Relaxed structures: InAs0.6875P0.3125/Al0.625Ga0.375P0.3125Sb0.6875 on InAs0.6875P0.3125(001)

Each layer is strained to the substrate's lattice, and an alloy is one quasirandom cell.

Bulk Al0.625Ga0.375P0.3125Sb0.6875, strained in its (001) plane (10 Al, 6 Ga, 5 P and 11 Sb atoms), relaxed in r2SCAN+rVV10:
32
Lattice="8.5178 0 0 0 8.5178 0 0 0 11.6457" pbc="T T T"
Al 8.513 0.016 0.633
Ga 4.261 0.184 0.558
Ga 4.234 4.086 0.595
Ga 0.019 4.248 0.678
Sb 2.138 0.063 2.168
Sb 6.379 0.064 2.178
Sb 2.132 4.198 2.172
Sb 6.386 4.204 2.176
Al 2.148 6.369 3.63
Al 6.373 6.392 3.672
Al 6.567 2.134 3.849
Al 1.971 2.155 3.818
Sb 4.248 2.146 5.193
Sb 0.027 6.372 5.22
Sb 4.236 6.361 5.215
P 0.035 2.156 5.259
Al 0.155 0.156 6.619
Al 4.092 0.004 6.697
Al 0.02 4.113 6.719
Ga 4.25 4.24 6.76
P 2.123 0.049 8.035
Sb 6.386 0.025 8.014
P 2.148 4.215 8.009
P 6.374 4.199 7.996
Ga 2.125 6.365 9.232
Al 2.264 2.155 9.339
Ga 6.396 6.219 9.299
Al 6.229 2.276 9.442
Sb 0.01 2.168 10.768
P 4.229 2.164 10.783
Sb 0.014 6.352 10.79
Sb 4.249 6.366 10.816

A superlattice of the two layers (15 Al, 18 As, 9 Ga, 24 In, 12 P and 18 Sb atoms), relaxed in r2SCAN:
96
Lattice="8.5178 0 0 0 8.5178 0 0 0 35.5366" pbc="T T T"
In 8.472 0.094 0.735
In 8.512 4.16 0.664
In 4.259 4.239 0.848
In 4.309 0.026 0.915
As 2.082 0.028 2.302
P 6.44 0.029 2.301
As 2.075 4.237 2.273
As 6.44 4.239 2.279
In 6.438 6.43 3.741
In 2.112 2.145 3.847
In 6.405 2.096 3.799
In 2.083 6.38 3.789
As 4.276 6.382 5.239
As 4.275 2.139 5.322
As 8.502 6.384 5.347
As 8.501 2.139 5.362
In 4.309 4.288 6.832
In 4.262 8.492 6.797
In 8.516 0 6.858
In 8.467 4.264 6.891
As 2.147 4.274 8.336
P 6.37 4.275 8.344
As 2.15 8.504 8.342
As 6.37 8.506 8.346
In 2.178 2.129 9.843
In 6.345 2.174 9.799
In 6.382 6.347 9.84
In 2.136 6.39 9.885
P 4.276 2.13 11.292
As 8.506 2.131 11.296
P 4.274 6.386 11.289
P 8.504 6.386 11.28
In 4.262 4.26 12.709
In 4.308 8.514 12.719
In 0 4.311 12.761
In 8.471 8.465 12.768
As 2.148 8.497 14.219
P 6.371 8.497 14.222
As 2.152 4.277 14.253
As 6.37 4.275 14.252
In 2.131 2.118 15.73
In 6.387 2.074 15.679
In 6.344 6.439 15.739
In 2.178 6.397 15.79
As 8.5 2.115 17.23
As 8.502 6.4 17.234
As 4.278 2.108 17.253
As 4.28 6.404 17.373
Ga 8.486 4.261 18.516
Al 8.517 8.514 18.535
Ga 4.293 4.2 18.612
Ga 4.265 0.056 18.67
Sb 2.086 4.215 20.039
Sb 2.084 0.036 20.144
Sb 6.437 4.222 20.148
Sb 6.442 0.037 20.158
Al 2.1 6.339 21.568
Al 6.422 6.389 21.648
Al 1.958 2.175 21.708
Al 6.586 2.129 21.778
Sb 4.242 2.153 23.071
Sb 4.227 6.352 23.101
P 0.046 2.163 23.176
Sb 0.037 6.363 23.203
Al 0.163 0.168 24.533
Al 4.088 0.007 24.569
Al 0.023 4.1 24.641
Ga 4.249 4.237 24.643
Sb 6.379 0.029 25.897
P 2.134 0.054 25.918
P 2.155 4.211 25.892
P 6.368 4.193 25.877
Ga 2.13 6.363 27.095
Al 2.269 2.157 27.202
Ga 6.391 6.211 27.169
Al 6.226 2.283 27.317
Sb 0.018 2.181 28.623
P 4.22 2.175 28.631
Sb 0.02 6.343 28.643
Sb 4.24 6.363 28.671
Ga 4.256 0.193 30.017
Al 8.51 0.015 30.1
Ga 4.207 4.085 30.092
Ga 0.049 4.251 30.195
Sb 2.142 0.069 31.611
Sb 6.365 0.069 31.61
Sb 6.373 4.2 31.623
Sb 2.145 4.198 31.729
Al 2.185 6.428 33.121
Al 6.329 6.396 33.077
Al 1.964 2.094 33.319
Al 6.544 2.129 33.274
Sb 8.502 6.411 34.566
Sb 4.267 2.11 34.654
P 8.498 2.105 34.654
Sb 4.272 6.413 34.698
